Relaxed structures: Fm-3m Li2Te(111) on Pm-3m PbTiO3(100)

5 cells of Li2Te(111) on 6 of PbTiO3(100), with [1-21] along [010]; the film is strained by +2.9% and −1.0% in the plane and −0.3% along its normal. The learned potential PET-MAD placed the film on the substrate, for up to three pairs of terminations. DFT then relaxed up to 6 Å on each side of the interface, with the rest of the substrate held and the rest of the film rigid, and the same atoms of each slab alone.

The interface (50 Li, 90 O, 30 Pb, 25 Te and 30 Ti atoms), relaxed in r2SCAN+rVV10:
225
Lattice="-7.8592 0 0 -3.9296 -11.7887 0 0 0 50.4" pbc="T T F"
Pb -11.351 -11.741 7.209
Pb -7.421 -11.741 7.209
O -9.96 -9.831 7.195
O -6.03 -9.831 7.195
Pb -7.421 -7.812 7.209
Pb -3.491 -7.812 7.209
O -6.03 -5.901 7.195
O -2.101 -5.901 7.195
Pb -7.421 -3.882 7.209
Pb -3.491 -3.882 7.209
O -6.03 -1.972 7.195
O -2.101 -1.972 7.195
O -7.899 -9.855 9.116
O -3.969 -9.855 9.116
Ti -9.696 -9.802 9.069
Ti -5.766 -9.802 9.069
O -9.947 -7.867 9.078
O -6.017 -7.867 9.078
Ti -9.696 -5.873 9.069
O -7.899 -5.925 9.116
Ti -5.766 -5.873 9.069
O -3.969 -5.925 9.116
O -6.017 -3.938 9.078
O -2.087 -3.938 9.078
O -7.899 -1.996 9.116
O -3.969 -1.996 9.116
Ti -5.766 -1.943 9.069
Ti -1.837 -1.943 9.069
O -6.017 -0.008 9.078
O -2.087 -0.008 9.078
Pb -11.579 -11.757 11.124
Pb -7.649 -11.757 11.124
O -9.91 -9.838 11.091
O -5.981 -9.838 11.091
Pb -7.649 -7.827 11.124
Pb -3.72 -7.827 11.124
O -5.981 -5.909 11.091
O -2.051 -5.909 11.091
Pb -7.649 -3.897 11.124
Pb -3.72 -3.897 11.124
O -5.981 -1.979 11.091
O -2.051 -1.979 11.091
Ti -9.824 -9.824 13.052
O -7.859 -9.824 13.052
Ti -5.894 -9.824 13.052
O -3.93 -9.824 13.052
O -9.824 -7.859 13.052
O -5.894 -7.859 13.052
O -7.859 -5.894 13.052
Ti -5.894 -5.894 13.052
O -3.93 -5.894 13.052
Ti -1.965 -5.894 13.052
O -5.894 -3.93 13.052
O -1.965 -3.93 13.052
O -7.859 -1.965 13.052
Ti -5.894 -1.965 13.052
O -3.93 -1.965 13.052
Ti -1.965 -1.965 13.052
O -5.894 0 13.052
O -1.965 0 13.052
O -9.824 -9.824 15.017
O -5.894 -9.824 15.017
Pb -7.859 -7.859 15.017
Pb -3.93 -7.859 15.017
O -5.894 -5.894 15.017
O -1.965 -5.894 15.017
Pb -7.859 -3.93 15.017
Pb -3.93 -3.93 15.017
O -5.894 -1.965 15.017
O -1.965 -1.965 15.017
Pb -3.93 0 15.017
Pb 0 0 15.017
Ti -9.824 -9.824 16.982
O -7.859 -9.824 16.982
Ti -5.894 -9.824 16.982
O -3.93 -9.824 16.982
O -9.824 -7.859 16.982
O -5.894 -7.859 16.982
O -7.859 -5.894 16.982
Ti -5.894 -5.894 16.982
O -3.93 -5.894 16.982
Ti -1.965 -5.894 16.982
O -5.894 -3.93 16.982
O -1.965 -3.93 16.982
O -7.859 -1.965 16.982
Ti -5.894 -1.965 16.982
O -3.93 -1.965 16.982
Ti -1.965 -1.965 16.982
O -5.894 0 16.982
O -1.965 0 16.982
O -9.824 -9.824 18.946
O -5.894 -9.824 18.946
Pb -7.859 -7.859 18.946
Pb -3.93 -7.859 18.946
O -5.894 -5.894 18.946
O -1.965 -5.894 18.946
Pb -7.859 -3.93 18.946
Pb -3.93 -3.93 18.946
O -5.894 -1.965 18.946
O -1.965 -1.965 18.946
Pb -3.93 0 18.946
Pb 0 0 18.946
O -9.911 -11.777 20.884
O -5.962 -11.767 20.923
Ti -9.734 -9.846 20.882
O -7.899 -9.803 20.891
Ti -5.833 -9.84 20.918
O -3.98 -9.812 20.902
O -9.906 -7.847 20.909
O -5.953 -7.842 20.894
Ti -9.755 -5.949 20.918
O -7.901 -5.867 20.901
Ti -5.809 -5.939 20.894
O -3.969 -5.864 20.899
O -5.981 -3.916 20.896
O -2.028 -3.905 20.907
Ti -5.798 -1.994 20.868
Ti -1.909 -2.007 20.906
O -7.911 -1.942 20.892
O -3.964 -1.948 20.883
Pb -7.726 -0.032 22.721
O -9.938 -9.825 22.846
Pb -7.676 -4.026 22.772
O -6.001 -1.946 22.828
O -5.974 -9.766 22.936
O -5.981 -5.86 22.892
O -2.048 -5.836 22.886
O -2.034 -1.943 22.945
Pb -7.629 -7.918 23.01
Pb -3.753 -7.932 22.953
Pb -3.68 -4.015 22.956
Pb -3.657 -0.024 22.996
O -9.821 -7.909 24.642
O -6.145 -0.007 24.615
Ti -9.761 -9.945 24.724
O -6.029 -3.848 24.713
Ti -5.829 -1.974 24.669
Ti -5.754 -5.857 24.822
O -7.968 -9.965 24.892
O -3.97 -9.794 24.941
O -6.061 -7.743 24.919
Ti -9.719 -6.083 24.87
O -3.952 -5.798 24.877
Ti -1.876 -2.067 24.914
O -4.031 -1.823 24.903
O -5.893 -11.736 25.003
Ti -5.761 -9.815 24.967
O -7.923 -5.837 24.96
O -2.043 -3.932 24.966
O -7.912 -1.987 25.044
Li -7.821 -3.924 25.82
Li -0.024 -0.069 25.78
Li -3.572 -0.009 26.314
Li -3.469 -4.353 26.442
Li -7.391 -7.357 26.475
Te -9.899 -6.691 27.681
Te -5.972 -4.975 27.698
Te -9.945 -11.685 27.771
Te -6.075 -9.536 27.756
Te -2.111 -2.18 27.788
Li -4.632 -7.247 28.525
Li -8.761 -9.328 28.572
Li -4.818 -2.306 28.556
Li -4.674 -11.732 28.723
Li -8.597 -4.509 28.693
Li -9.914 -11.701 30.516
Li -9.912 -6.908 30.506
Li -5.97 -4.748 30.516
Li -6.024 -9.394 30.559
Li -2.097 -2.25 30.579
Te -8.654 -9.32 31.42
Te -4.689 -7.043 31.421
Te -4.732 -2.317 31.413
Te -4.708 -11.716 31.485
Te -8.618 -4.611 31.459
Li -7.349 -11.717 32.37
Li -3.419 -9.359 32.37
Li -7.349 -7.001 32.37
Li -3.419 -4.643 32.37
Li -7.349 -2.286 32.37
Li -4.71 -11.716 34.243
Li -8.639 -9.358 34.243
Li -4.71 -7 34.243
Li -8.639 -4.643 34.243
Li -4.71 -2.285 34.243
Te -7.339 -11.716 35.173
Te -3.409 -9.359 35.173
Te -7.339 -7.001 35.173
Te -3.409 -4.643 35.173
Te -7.339 -2.285 35.173
Li -9.968 -11.717 36.102
Li -6.039 -9.359 36.102
Li -9.968 -7.001 36.102
Li -6.039 -4.643 36.102
Li -2.109 -2.286 36.102
Li -7.33 -11.716 37.975
Li -3.4 -9.358 37.975
Li -7.33 -7 37.975
Li -3.4 -4.643 37.975
Li -7.33 -2.285 37.975
Te -9.958 -11.716 38.905
Te -6.029 -9.359 38.905
Te -9.958 -7.001 38.905
Te -6.029 -4.643 38.905
Te -2.099 -2.285 38.905
Li -4.742 -11.719 39.833
Li -8.671 -9.361 39.833
Li -4.742 -7.003 39.833
Li -8.671 -4.645 39.833
Li -4.742 -2.288 39.833
Li -9.953 -11.713 41.685
Li -6.024 -9.356 41.685
Li -9.953 -6.998 41.685
Li -6.024 -4.64 41.685
Li -2.094 -2.283 41.685
Te -4.726 -11.72 42.641
Te -8.655 -9.362 42.641
Te -4.726 -7.004 42.641
Te -8.655 -4.646 42.641
Te -4.726 -2.289 42.641
Li -7.364 -11.718 43.284
Li -3.434 -9.361 43.284
Li -7.364 -7.003 43.284
Li -3.434 -4.645 43.284
Li -7.364 -2.287 43.284

The strained slab of Fm-3m Li2Te(111) alone (50 Li and 25 Te atoms), relaxed in r2SCAN+rVV10:
75
Lattice="-7.8592 0 0 -3.9296 -11.7887 0 0 0 30.24" pbc="T T F"
Li -7.306 -11.716 7.033
Li -3.373 -9.362 7.025
Li -7.306 -7.002 7.029
Li -3.376 -4.647 7.028
Li -7.308 -2.287 7.028
Te -9.945 -11.719 7.669
Te -6.014 -9.359 7.671
Te -9.945 -7.004 7.668
Te -6.015 -4.646 7.667
Te -2.086 -2.288 7.668
Li -4.713 -11.723 8.625
Li -8.645 -9.364 8.624
Li -4.716 -7.016 8.623
Li -8.642 -4.651 8.626
Li -4.714 -2.295 8.621
Li -9.94 -11.717 10.468
Li -6.012 -9.362 10.472
Li -9.943 -7.003 10.47
Li -6.009 -4.646 10.467
Li -2.082 -2.288 10.472
Te -4.723 -11.721 11.408
Te -8.652 -9.362 11.407
Te -4.723 -7.006 11.406
Te -8.653 -4.648 11.407
Te -4.723 -2.289 11.406
Li -7.365 -11.722 12.301
Li -3.436 -9.364 12.301
Li -7.365 -7.006 12.301
Li -3.436 -4.649 12.301
Li -7.365 -2.291 12.301
Li -4.726 -11.721 14.174
Li -8.656 -9.363 14.174
Li -4.726 -7.006 14.174
Li -8.656 -4.648 14.174
Li -4.726 -2.29 14.174
Te -7.355 -11.722 15.104
Te -3.425 -9.364 15.104
Te -7.355 -7.006 15.104
Te -3.425 -4.649 15.104
Te -7.355 -2.291 15.104
Li -9.985 -11.722 16.033
Li -6.055 -9.364 16.033
Li -9.985 -7.006 16.033
Li -6.055 -4.649 16.033
Li -2.126 -2.291 16.033
Li -7.346 -11.721 17.907
Li -3.416 -9.363 17.907
Li -7.346 -7.006 17.907
Li -3.416 -4.648 17.907
Li -7.346 -2.29 17.907
Te -9.975 -11.722 18.836
Te -6.045 -9.364 18.836
Te -9.975 -7.006 18.836
Te -6.045 -4.649 18.836
Te -2.116 -2.291 18.836
Li -4.758 -11.724 19.765
Li -8.688 -9.366 19.765
Li -4.758 -7.008 19.765
Li -8.688 -4.651 19.765
Li -4.758 -2.293 19.765
Li -9.97 -11.719 21.616
Li -6.04 -9.361 21.616
Li -9.97 -7.003 21.616
Li -6.04 -4.645 21.616
Li -2.111 -2.288 21.616
Te -4.742 -11.725 22.572
Te -8.671 -9.367 22.572
Te -4.742 -7.01 22.572
Te -8.671 -4.652 22.572
Te -4.742 -2.294 22.572
Li -7.38 -11.724 23.216
Li -3.451 -9.366 23.216
Li -7.38 -7.008 23.216
Li -3.451 -4.65 23.216
Li -7.38 -2.293 23.216

The interface (50 Li, 90 O, 30 Pb, 25 Te and 30 Ti atoms), relaxed in r2SCAN+rVV10:
225
Lattice="-7.8592 0 0 -3.9296 -11.7887 0 0 0 50.4" pbc="T T F"
O -9.761 -11.738 7.027
O -5.832 -11.738 7.027
O -7.802 -9.767 7.023
O -3.872 -9.767 7.023
O -9.761 -7.808 7.027
O -5.832 -7.808 7.027
O -7.802 -5.837 7.023
O -3.872 -5.837 7.023
O -5.832 -3.879 7.027
O -1.902 -3.879 7.027
O -7.802 -1.908 7.023
O -3.872 -1.908 7.023
Ti -9.904 -9.894 7.167
Ti -5.974 -9.894 7.167
Ti -5.974 -5.964 7.167
Ti -2.044 -5.964 7.167
Ti -5.974 -2.035 7.167
Ti -2.044 -2.035 7.167
Pb -7.982 -7.96 8.859
Pb -4.052 -7.96 8.859
Pb -7.982 -4.031 8.859
Pb -4.052 -4.031 8.859
Pb -4.052 -0.101 8.859
Pb -0.123 -0.101 8.859
O -9.771 -9.777 8.992
O -5.841 -9.777 8.992
O -9.771 -5.848 8.992
O -5.841 -5.848 8.992
O -5.841 -1.918 8.992
O -1.912 -1.918 8.992
O -9.768 -11.753 10.992
O -5.838 -11.753 10.992
Ti -9.894 -9.886 11.012
Ti -5.965 -9.886 11.012
O -7.817 -9.777 10.99
O -3.887 -9.777 10.99
O -9.768 -7.824 10.992
O -5.838 -7.824 10.992
Ti -5.965 -5.956 11.012
Ti -2.035 -5.956 11.012
O -7.817 -5.847 10.99
O -3.887 -5.847 10.99
O -5.838 -3.894 10.992
O -1.908 -3.894 10.992
Ti -5.965 -2.026 11.012
Ti -2.035 -2.026 11.012
O -7.817 -1.918 10.99
O -3.887 -1.918 10.99
O -9.824 -9.824 12.932
O -5.894 -9.824 12.932
Pb -7.859 -7.859 12.932
Pb -3.93 -7.859 12.932
O -5.894 -5.894 12.932
O -1.965 -5.894 12.932
Pb -7.859 -3.93 12.932
Pb -3.93 -3.93 12.932
O -5.894 -1.965 12.932
O -1.965 -1.965 12.932
Pb -3.93 0 12.932
Pb 0 0 12.932
Ti -9.824 -9.824 14.897
O -7.859 -9.824 14.897
Ti -5.894 -9.824 14.897
O -3.93 -9.824 14.897
O -9.824 -7.859 14.897
O -5.894 -7.859 14.897
O -7.859 -5.894 14.897
Ti -5.894 -5.894 14.897
O -3.93 -5.894 14.897
Ti -1.965 -5.894 14.897
O -5.894 -3.93 14.897
O -1.965 -3.93 14.897
O -7.859 -1.965 14.897
Ti -5.894 -1.965 14.897
O -3.93 -1.965 14.897
Ti -1.965 -1.965 14.897
O -5.894 0 14.897
O -1.965 0 14.897
O -9.824 -9.824 16.862
O -5.894 -9.824 16.862
Pb -7.859 -7.859 16.862
Pb -3.93 -7.859 16.862
O -5.894 -5.894 16.862
O -1.965 -5.894 16.862
Pb -7.859 -3.93 16.862
Pb -3.93 -3.93 16.862
O -5.894 -1.965 16.862
O -1.965 -1.965 16.862
Pb -3.93 0 16.862
Pb 0 0 16.862
Ti -9.824 -9.824 18.827
O -7.859 -9.824 18.827
Ti -5.894 -9.824 18.827
O -3.93 -9.824 18.827
O -9.824 -7.859 18.827
O -5.894 -7.859 18.827
O -7.859 -5.894 18.827
Ti -5.894 -5.894 18.827
O -3.93 -5.894 18.827
Ti -1.965 -5.894 18.827
O -5.894 -3.93 18.827
O -1.965 -3.93 18.827
O -7.859 -1.965 18.827
Ti -5.894 -1.965 18.827
O -3.93 -1.965 18.827
Ti -1.965 -1.965 18.827
O -5.894 0 18.827
O -1.965 0 18.827
Pb -7.888 -3.79 20.744
Pb -3.92 -3.793 20.731
Pb -7.859 -11.609 20.756
Pb -3.952 -11.625 20.751
O -9.816 -9.906 20.782
O -5.892 -9.89 20.794
Pb -7.881 -7.696 20.783
Pb -3.939 -7.713 20.766
O -9.786 -5.958 20.771
O -5.919 -5.948 20.813
O -5.915 -2.042 20.804
O -1.931 -2.047 20.775
O -3.927 -10.07 22.744
O -9.998 -7.901 22.69
O -3.937 -5.798 22.749
O -1.722 -3.972 22.726
O -3.933 -2.213 22.69
O -7.854 -9.778 22.797
Ti -9.833 -9.7 22.79
Ti -5.913 -9.717 22.811
O -5.698 -7.908 22.78
O -7.838 -6.17 22.827
Ti -5.91 -5.788 22.798
Ti -1.962 -5.785 22.797
O -6.109 -3.974 22.828
Ti -5.854 -1.858 22.771
Ti -2.002 -1.877 22.795
O -2.098 -0.05 22.75
O -5.731 -0.045 22.767
O -7.837 -1.869 22.901
Pb -3.946 -11.579 24.57
Pb -7.886 -11.479 24.639
Pb -3.944 -7.57 24.597
O -9.836 -6.034 24.642
Pb -7.841 -3.509 24.641
O -2.06 -2.148 24.648
O -5.853 -10.016 24.723
O -9.874 -9.915 24.694
Pb -3.909 -3.656 24.688
O -5.766 -2.047 24.745
O -5.868 -6.031 24.777
Pb -7.9 -7.349 24.889
Li -9.946 -9.392 26.456
Li -5.875 -10.042 26.583
Li -5.725 -1.657 26.609
Li -5.674 -5.833 26.684
Li -1.634 -3.596 27.433
Te -8.195 -10.755 27.928
Te -4.265 -8.331 27.896
Te -8.152 -5.926 27.899
Te -8.166 -1.292 27.869
Te -4.259 -3.663 27.966
Li -6.979 -8.311 28.841
Li -2.94 -6.076 28.776
Li -2.965 -1.232 28.789
Li -10.886 -10.777 28.873
Li -6.858 -3.616 28.888
Li -8.171 -10.721 30.73
Li -4.245 -8.361 30.711
Li -8.154 -5.993 30.712
Li -8.162 -1.301 30.689
Li -4.231 -3.65 30.763
Te -10.812 -10.72 31.64
Te -6.881 -8.361 31.633
Te -2.942 -6.009 31.619
Te -2.943 -1.288 31.625
Te -6.875 -3.644 31.657
Li -5.588 -10.72 32.566
Li -9.518 -8.362 32.566
Li -5.588 -6.005 32.566
Li -1.659 -3.647 32.566
Li -5.588 -1.289 32.566
Li -10.809 -10.719 34.439
Li -6.879 -8.362 34.439
Li -2.949 -6.004 34.439
Li -6.879 -3.646 34.439
Li -2.949 -1.288 34.439
Te -5.578 -10.72 35.369
Te -9.508 -8.362 35.369
Te -5.578 -6.004 35.369
Te -1.649 -3.647 35.369
Te -5.578 -1.289 35.369
Li -8.208 -10.72 36.298
Li -4.278 -8.362 36.298
Li -8.208 -6.005 36.298
Li -4.278 -3.647 36.298
Li -8.208 -1.289 36.298
Li -5.569 -10.719 38.171
Li -9.499 -8.362 38.171
Li -5.569 -6.004 38.171
Li -1.64 -3.646 38.171
Li -5.569 -1.288 38.171
Te -8.198 -10.72 39.101
Te -4.268 -8.362 39.101
Te -8.198 -6.004 39.101
Te -4.268 -3.647 39.101
Te -8.198 -1.289 39.101
Li -10.84 -10.722 40.029
Li -6.911 -8.364 40.029
Li -2.981 -6.006 40.029
Li -6.911 -3.649 40.029
Li -2.981 -1.291 40.029
Li -8.193 -10.717 41.881
Li -4.263 -8.359 41.881
Li -8.193 -6.001 41.881
Li -4.263 -3.644 41.881
Li -8.193 -1.286 41.881
Te -10.824 -10.723 42.837
Te -6.895 -8.365 42.837
Te -2.965 -6.008 42.837
Te -6.895 -3.65 42.837
Te -2.965 -1.292 42.837
Li -5.604 -10.722 43.48
Li -9.533 -8.364 43.48
Li -5.604 -6.006 43.48
Li -1.674 -3.648 43.48
Li -5.604 -1.291 43.48
